Relaxed point defects in PAsB2 (Pna21)

Each is one defect in a periodic cell, named by the atoms that it adds and removes. Nearby atoms may have rearranged, and its site needn't be the most stable one. Unless it was free, the lattice is the bulk crystal's, which may come from another functional.

B in place of one P atom (As40B81P39, charge -2), relaxed in r2SCAN+rVV10:
160
Lattice="0 13.0864 0 5.6627 6.5432 -10.8516 -11.3254 6.5432 -5.4258" pbc="T T T"
B -5.242 13.844 -14.463
B -2.416 15.59 -14.308
B -5.242 20.389 -14.305
B -2.409 22.143 -14.304
B -2.314 12.214 -14.202
B -5.143 17.228 -14.202
B -2.311 18.748 -14.196
B -5.142 23.786 -14.206
P -3.289 10.642 -13.577
P -6.101 12.297 -13.603
P -0.462 12.266 -13.575
As -3.355 13.897 -13.592
As -6.125 15.514 -13.592
As -0.494 15.546 -13.567
P -3.291 17.174 -13.575
P -6.113 18.803 -13.576
P -0.454 18.808 -13.571
As -3.317 20.443 -13.565
As -6.141 22.096 -13.569
As -0.484 22.09 -13.564
B -3.255 10.577 -11.595
B 2.424 10.559 -11.585
B -6.085 12.331 -11.613
B -0.423 12.324 -11.593
B -3.256 17.119 -11.593
B 2.42 17.134 -11.584
B -6.089 18.869 -11.594
B -0.421 18.871 -11.589
B -0.52 8.937 -11.482
B -3.356 13.965 -11.502
B 2.313 13.965 -11.482
B -6.186 15.481 -11.501
B -0.523 15.483 -11.486
B -3.355 20.508 -11.482
B 2.318 20.506 -11.474
B -6.189 22.026 -11.487
P -2.377 8.997 -10.86
P 3.331 8.977 -10.863
As -5.183 10.634 -10.857
As 0.494 10.627 -10.854
As -8.005 12.275 -10.855
As -2.35 12.28 -10.857
As 3.321 12.27 -10.852
P -5.209 13.909 -10.866
P 0.455 13.907 -10.862
P -8.036 15.54 -10.861
P -2.379 15.534 -10.864
P 3.291 15.543 -10.86
As -5.183 17.168 -10.856
As 0.493 17.172 -10.854
As -2.346 18.816 -10.851
As 3.363 18.833 -10.859
P -5.212 20.451 -10.859
P 0.463 20.45 -10.859
P -8.044 22.08 -10.856
As -8.012 18.821 -10.845
B 0.429 7.303 -8.877
B -8.083 9.044 -8.875
B -2.407 9.055 -8.878
B 3.267 9.054 -8.883
B -5.239 13.845 -8.883
B 0.425 13.846 -8.882
B -8.073 15.602 -8.879
B -2.407 15.598 -8.882
B 3.257 15.599 -8.879
B -5.245 20.389 -8.876
B 3.362 5.667 -8.778
B -5.142 10.689 -8.773
B 0.527 10.693 -8.774
B -7.975 12.205 -8.77
B -2.308 12.208 -8.774
B 3.355 12.208 -8.772
B -5.142 17.239 -8.772
B 0.526 17.234 -8.774
B -7.984 18.764 -8.764
B -2.308 18.751 -8.769
As -3.318 7.357 -8.137
As 2.358 7.358 -8.142
As -6.159 9.002 -8.135
As -0.481 9.003 -8.139
P -8.953 10.632 -8.14
P -3.287 10.637 -8.145
P 2.384 10.63 -8.149
P -6.118 12.266 -8.145
P -0.453 12.265 -8.147
As -8.978 13.901 -8.137
As -3.315 13.9 -8.137
As 2.35 13.901 -8.138
As -6.147 15.546 -8.139
As -0.482 15.546 -8.14
P -8.951 17.184 -8.138
P -3.287 17.178 -8.144
P 2.383 17.186 -8.15
P -6.127 18.81 -8.141
P -0.451 18.809 -8.146
As -9.005 20.446 -8.097
B 2.407 4.033 -6.168
B -0.423 5.783 -6.164
B -8.927 10.569 -6.156
B -3.258 10.578 -6.163
B 2.408 10.577 -6.167
B -6.09 12.325 -6.163
B -0.424 12.327 -6.168
B -8.922 17.125 -6.156
B -3.258 17.116 -6.162
B -6.107 18.87 -6.158
B -3.36 7.422 -6.054
B 2.31 7.422 -6.06
B -6.212 8.935 -6.051
B -0.523 8.94 -6.057
B -9.017 13.965 -6.054
B -3.353 13.964 -6.055
B 2.306 13.965 -6.061
B -6.188 15.482 -6.056
B -0.523 15.48 -6.063
B -9.176 7.422 -6.001
As 0.484 4.082 -5.42
As -2.348 5.73 -5.422
B -10.874 7.363 -5.43
P -5.221 7.364 -5.433
P 0.456 7.365 -5.431
P -8.083 8.963 -5.436
P -2.379 8.996 -5.43
As -10.858 10.579 -5.43
As -5.187 10.623 -5.424
As 0.485 10.632 -5.418
As -8.017 12.268 -5.426
As -2.345 12.274 -5.416
P -10.875 13.907 -5.435
P -5.211 13.907 -5.432
P 0.453 13.908 -5.434
P -8.046 15.543 -5.433
P -2.375 15.537 -5.428
As -10.853 17.22 -5.434
As -5.186 17.177 -5.424
As -8.05 18.85 -5.43
B -5.242 7.303 -3.451
B -5.236 13.846 -3.451
B 0.423 13.849 -3.466
B 0.421 7.303 -3.448
B -2.405 9.057 -3.448
B -2.392 15.594 -3.447
B 0.516 4.134 -3.339
B -5.135 4.151 -3.342
B -2.307 5.664 -3.339
B -5.136 10.69 -3.342
B 0.519 10.708 -3.335
B -2.294 12.213 -3.334
As -0.474 2.437 -2.67
P -3.278 4.086 -2.716
P -0.45 5.717 -2.714
As -3.317 7.358 -2.712
As -0.479 9.01 -2.705
P -3.28 10.643 -2.714
P -0.442 12.291 -2.681
As -3.312 13.902 -2.704
B -0.413 5.769 -0.731
B -0.347 12.464 -0.688
B -0.45 2.256 -0.577
B -0.513 8.951 -0.624

B in place of one As atom (As39B81P40, charge -2), relaxed in r2SCAN+rVV10:
160
Lattice="0 13.0864 0 5.6627 6.5432 -10.8516 -11.3254 6.5432 -5.4258" pbc="T T T"
B -5.246 13.862 -14.294
B -2.423 15.609 -14.292
B -5.243 20.367 -14.289
B -2.409 22.136 -14.306
B -2.31 12.21 -14.199
B -5.143 17.23 -14.22
B -2.325 18.735 -14.181
B -5.143 23.777 -14.191
P -3.285 10.635 -13.571
P -6.115 12.275 -13.566
P -0.455 12.265 -13.572
As -3.319 13.901 -13.557
As -0.497 15.547 -13.559
P -0.467 18.806 -13.566
As -3.316 20.439 -13.553
As -6.143 22.077 -13.558
As -0.484 22.09 -13.565
As -6.13 15.572 -13.513
P -3.324 17.175 -13.525
P -6.097 18.776 -13.522
B -3.255 10.574 -11.588
B 2.409 10.576 -11.588
B -0.427 12.327 -11.589
B -6.078 12.354 -11.583
B 2.4 17.118 -11.588
B -0.453 18.864 -11.583
B -0.526 8.937 -11.482
B -3.358 13.966 -11.473
B 2.3 13.964 -11.48
B -0.559 15.489 -11.477
B -3.478 17.116 -11.516
B -5.968 18.68 -11.512
B -3.354 20.502 -11.47
B 2.302 20.509 -11.481
B -6.175 21.993 -11.478
B -6.07 15.669 -11.406
P -2.382 8.99 -10.858
P 3.287 8.995 -10.851
As -5.183 10.627 -10.855
As 0.483 10.629 -10.851
As -8.004 12.281 -10.853
As -2.353 12.277 -10.851
P 0.439 13.915 -10.857
P -5.214 13.968 -10.86
P 3.281 15.537 -10.855
P -7.978 15.566 -10.859
P -2.435 15.571 -10.862
B -5.177 17.173 -10.857
As 0.469 17.171 -10.852
As -7.947 18.792 -10.855
As -2.4 18.779 -10.856
P -5.208 20.388 -10.862
P 0.442 20.443 -10.858
P -8.033 22.071 -10.86
As 3.317 12.275 -10.84
As 3.312 18.818 -10.848
B -5.138 17.238 -8.999
B 0.427 7.301 -8.875
B -8.068 9.053 -8.88
B -2.408 9.053 -8.877
B 3.273 9.057 -8.868
B 0.426 13.847 -8.875
B -5.242 13.854 -8.882
B -8.059 15.6 -8.881
B -2.415 15.601 -8.884
B 3.257 15.593 -8.874
B -5.239 20.381 -8.884
B 3.355 5.668 -8.766
B -5.141 10.692 -8.773
B 0.529 10.692 -8.769
B -7.97 12.209 -8.772
B -2.309 12.21 -8.769
B 3.373 12.203 -8.754
B 0.523 17.234 -8.771
B -7.964 18.749 -8.777
B -2.313 18.746 -8.778
P -6.113 12.272 -8.151
As -6.121 15.583 -8.18
P -3.325 17.182 -8.191
P -6.096 18.774 -8.191
P -0.46 18.808 -8.15
As -3.316 7.351 -8.141
As 2.354 7.365 -8.132
As -6.141 8.996 -8.144
As -0.482 9.002 -8.139
P -8.944 10.635 -8.148
P -3.286 10.636 -8.146
P 2.384 10.635 -8.136
P -0.453 12.266 -8.145
As -8.97 13.907 -8.14
As -3.32 13.904 -8.14
As 2.354 13.891 -8.13
As -0.493 15.545 -8.144
P -8.94 17.179 -8.149
P 2.379 17.178 -8.145
As -8.972 20.437 -8.142
B 2.417 4.03 -6.164
B -0.417 5.787 -6.168
B -8.922 10.575 -6.17
B -3.253 10.576 -6.164
B 2.419 10.577 -6.155
B -6.09 12.326 -6.167
B -0.419 12.324 -6.163
B -8.918 17.118 -6.168
B -3.261 17.118 -6.197
B -6.081 18.862 -6.195
B -9.019 7.421 -6.059
B -3.353 7.422 -6.06
B -6.189 8.937 -6.06
B -0.518 8.939 -6.056
B -9.018 13.963 -6.057
B -3.355 13.964 -6.059
B -6.184 15.485 -6.084
B -0.519 15.477 -6.062
B 2.336 7.445 -6.05
B 2.33 13.943 -6.05
As 0.489 4.084 -5.43
As -2.348 5.727 -5.435
P -10.873 7.368 -5.427
P -5.212 7.358 -5.441
P 0.47 7.37 -5.434
P -8.046 8.996 -5.427
P -2.375 8.993 -5.433
As -10.845 10.627 -5.429
As -5.18 10.628 -5.425
As 0.495 10.628 -5.426
As -8.015 12.27 -5.416
As -2.345 12.276 -5.426
P -10.872 13.901 -5.424
P -5.214 13.912 -5.44
P 0.467 13.903 -5.435
P -8.035 15.536 -5.439
P -2.379 15.542 -5.443
As -10.841 17.171 -5.422
As -5.178 17.17 -5.435
As -8.003 18.817 -5.432
B -5.244 7.305 -3.455
B 0.429 7.302 -3.453
B -2.407 9.054 -3.451
B -5.245 13.842 -3.454
B 0.426 13.846 -3.454
B -2.407 15.599 -3.459
B -5.138 4.149 -3.351
B 0.526 4.148 -3.351
B -2.308 5.665 -3.35
B -5.145 10.691 -3.343
B 0.527 10.691 -3.344
B -2.309 12.208 -3.344
As -0.483 2.458 -2.715
P -3.284 4.093 -2.72
P -0.453 5.723 -2.723
As -3.319 7.356 -2.712
As -0.481 9.001 -2.71
P -3.288 10.636 -2.718
P -0.452 12.266 -2.719
As -3.319 13.901 -2.713
B -0.425 5.782 -0.744
B -0.425 12.328 -0.737
B -0.525 2.394 -0.638
B -0.525 8.934 -0.627
